Relaxed surfaces of C4Ti2WMo (P63mc)

Miller indices refer to the conventional cell with roughly a = 3.0 Å, c = 20.9 Å. A slab's termination, or an adsorbate's site, needn't be the most stable one. Unless it was free, the lattice is the bulk crystal's, which may come from another functional.

A (10-10) slab (24 C, 6 Mo, 12 Ti and 6 W atoms), relaxed in RPBE:
48
Lattice="3.0201 0 0 0 21.0204 0 0 0 25.202" pbc="T T F"
W 0 3.854 7.636
Mo 0 6.683 7.617
C 1.51 2.534 8.201
C 1.51 7.963 8.233
C 1.51 5.266 8.377
Ti 0 1.316 9.188
Ti 0 9.197 9.205
C 1.51 0.011 9.919
C 1.51 10.495 9.931
W 1.51 3.852 10.057
Mo 1.51 6.685 10.061
C 0 2.547 10.899
C 0 5.256 10.902
C 0 7.965 10.908
Ti 0 11.715 10.881
Ti 0 19.819 10.864
C 1.51 13.048 11.621
C 1.51 18.488 11.616
Ti 1.51 1.279 11.75
Ti 1.51 9.226 11.765
C 1.51 15.766 11.987
W 0 14.343 12.53
Mo 0 17.193 12.53
C 0 -0.001 12.595
C 0 10.51 12.607
W 0 3.833 12.672
Mo 0 6.683 12.672
C 1.51 5.256 13.215
Ti 1.51 19.737 13.437
Ti 1.51 11.789 13.452
C 1.51 2.537 13.581
C 1.51 7.978 13.586
Ti 0 1.204 14.321
Ti 0 9.309 14.338
C 0 13.057 14.303
C 0 15.767 14.3
C 0 18.475 14.294
W 1.51 14.363 15.145
Mo 1.51 17.195 15.141
C 1.51 10.521 15.283
C 1.51 21.006 15.271
Ti 0 11.826 16.014
Ti 0 19.707 15.997
C 1.51 15.776 16.825
C 1.51 13.044 17.001
C 1.51 18.474 16.969
W 0 14.364 17.566
Mo 0 17.193 17.585

A (10-10) slab with N added as an adsorbate (48 C, 12 Mo, 1 N, 24 Ti and 12 W atoms), relaxed in RPBE with the first 74 atoms held:
97
Lattice="6.0402 0 0 0 21.0204 0 0 0 25.202" pbc="T T F"
W 0 3.854 6.386
W 3.02 3.854 6.386
Mo 0 6.683 6.367
Mo 3.02 6.683 6.367
C 1.51 2.534 6.951
C 4.53 2.534 6.951
C 1.51 7.963 6.983
C 4.53 7.963 6.983
C 1.51 5.266 7.127
C 4.53 5.266 7.127
Ti 0 1.316 7.938
Ti 3.02 1.316 7.938
Ti 0 9.197 7.955
Ti 3.02 9.197 7.955
C 1.51 0.011 8.669
C 4.53 0.011 8.669
C 1.51 10.495 8.681
C 4.53 10.495 8.681
W 1.51 3.852 8.807
W 4.53 3.852 8.807
Mo 1.51 6.685 8.811
Mo 4.53 6.685 8.811
C 0 2.547 9.649
C 3.02 2.547 9.649
Ti 0 11.715 9.631
Ti 3.02 11.715 9.631
Ti 0 19.819 9.614
Ti 3.02 19.819 9.614
C 0 5.256 9.652
C 3.02 5.256 9.652
C 0 7.965 9.658
C 3.02 7.965 9.658
C 1.51 13.048 10.371
C 4.53 13.048 10.371
C 1.51 18.488 10.366
C 4.53 18.488 10.366
Ti 1.51 1.279 10.5
Ti 4.53 1.279 10.5
Ti 1.51 9.226 10.515
Ti 4.53 9.226 10.515
C 1.51 15.766 10.737
C 4.53 15.766 10.737
C 0 -0.001 11.345
C 3.02 -0.001 11.345
W 0 14.343 11.28
W 3.02 14.343 11.28
Mo 0 17.193 11.28
Mo 3.02 17.193 11.28
W 0 3.833 11.422
W 3.02 3.833 11.422
Mo 0 6.683 11.422
Mo 3.02 6.683 11.422
C 0 10.51 11.357
C 3.02 10.51 11.357
C 1.51 5.256 11.965
C 4.53 5.256 11.965
Ti 1.51 11.789 12.202
Ti 4.53 11.789 12.202
Ti 1.51 19.737 12.187
Ti 4.53 19.737 12.187
C 1.51 2.537 12.331
C 4.53 2.537 12.331
C 1.51 7.978 12.336
C 4.53 7.978 12.336
C 0 18.475 13.044
C 3.02 18.475 13.044
Ti 0 1.204 13.071
Ti 3.02 1.204 13.071
Ti 0 9.309 13.088
Ti 3.02 9.309 13.088
C 0 13.057 13.053
C 3.02 13.057 13.053
C 0 15.767 13.05
C 3.02 15.767 13.05
W 1.51 14.368 13.865
W 4.53 14.359 13.903
Mo 1.51 17.197 13.879
Mo 4.53 17.189 13.893
C 1.51 10.517 14.028
C 4.53 10.515 14.03
C 1.51 21 14.021
C 4.53 21.002 14.025
Ti 0.002 19.704 14.742
Ti 3.018 19.704 14.742
Ti 3.035 11.835 14.759
Ti 6.025 11.835 14.759
C 1.51 15.806 15.499
C 1.51 13.044 15.609
C 4.53 15.748 15.638
C 1.51 18.466 15.737
C 4.53 18.452 15.702
C 4.53 13.03 15.813
W 0.098 14.362 16.418
W 2.922 14.362 16.418
Mo 3.032 17.211 16.362
Mo 6.028 17.211 16.362
N 1.51 14.655 17.754

A (10-10) slab with N added as an adsorbate (48 C, 12 Mo, 1 N, 24 Ti and 12 W atoms), relaxed in RPBE with the first 74 atoms held:
97
Lattice="6.0402 0 0 0 21.0204 0 0 0 25.202" pbc="T T F"
W 0 3.854 6.386
W 3.02 3.854 6.386
Mo 0 6.683 6.367
Mo 3.02 6.683 6.367
C 1.51 2.534 6.951
C 4.53 2.534 6.951
C 1.51 7.963 6.983
C 4.53 7.963 6.983
C 1.51 5.266 7.127
C 4.53 5.266 7.127
Ti 0 1.316 7.938
Ti 3.02 1.316 7.938
Ti 0 9.197 7.955
Ti 3.02 9.197 7.955
C 1.51 0.011 8.669
C 4.53 0.011 8.669
C 1.51 10.495 8.681
C 4.53 10.495 8.681
W 1.51 3.852 8.807
W 4.53 3.852 8.807
Mo 1.51 6.685 8.811
Mo 4.53 6.685 8.811
C 0 2.547 9.649
C 3.02 2.547 9.649
Ti 0 11.715 9.631
Ti 3.02 11.715 9.631
Ti 0 19.819 9.614
Ti 3.02 19.819 9.614
C 0 5.256 9.652
C 3.02 5.256 9.652
C 0 7.965 9.658
C 3.02 7.965 9.658
C 1.51 13.048 10.371
C 4.53 13.048 10.371
C 1.51 18.488 10.366
C 4.53 18.488 10.366
Ti 1.51 1.279 10.5
Ti 4.53 1.279 10.5
Ti 1.51 9.226 10.515
Ti 4.53 9.226 10.515
C 1.51 15.766 10.737
C 4.53 15.766 10.737
C 0 -0.001 11.345
C 3.02 -0.001 11.345
W 0 14.343 11.28
W 3.02 14.343 11.28
Mo 0 17.193 11.28
Mo 3.02 17.193 11.28
W 0 3.833 11.422
W 3.02 3.833 11.422
Mo 0 6.683 11.422
Mo 3.02 6.683 11.422
C 0 10.51 11.357
C 3.02 10.51 11.357
C 1.51 5.256 11.965
C 4.53 5.256 11.965
Ti 1.51 11.789 12.202
Ti 4.53 11.789 12.202
Ti 1.51 19.737 12.187
Ti 4.53 19.737 12.187
C 1.51 2.537 12.331
C 4.53 2.537 12.331
C 1.51 7.978 12.336
C 4.53 7.978 12.336
C 0 18.475 13.044
C 3.02 18.475 13.044
Ti 0 1.204 13.071
Ti 3.02 1.204 13.071
Ti 0 9.309 13.088
Ti 3.02 9.309 13.088
C 0 13.057 13.053
C 3.02 13.057 13.053
C 0 15.767 13.05
C 3.02 15.767 13.05
W 1.51 14.384 13.923
W 4.53 14.366 13.89
Mo 1.51 17.202 13.89
Mo 4.53 17.213 13.887
C 1.51 10.526 14.013
C 4.53 10.519 14.041
C 1.51 21.013 14.021
C 4.53 21.013 14.02
Ti 3.032 11.816 14.743
Ti 6.029 11.816 14.743
Ti 0 19.718 14.745
Ti 3.02 19.718 14.745
C 1.51 15.785 15.562
C 4.53 15.819 15.592
C 4.53 13.044 15.726
C 1.51 18.489 15.711
C 4.53 18.493 15.712
C 1.51 12.895 15.933
W 3.08 14.389 16.347
W 5.98 14.39 16.347
Mo 3.023 17.213 16.339
Mo 6.038 17.213 16.339
N 1.51 13.445 17.251
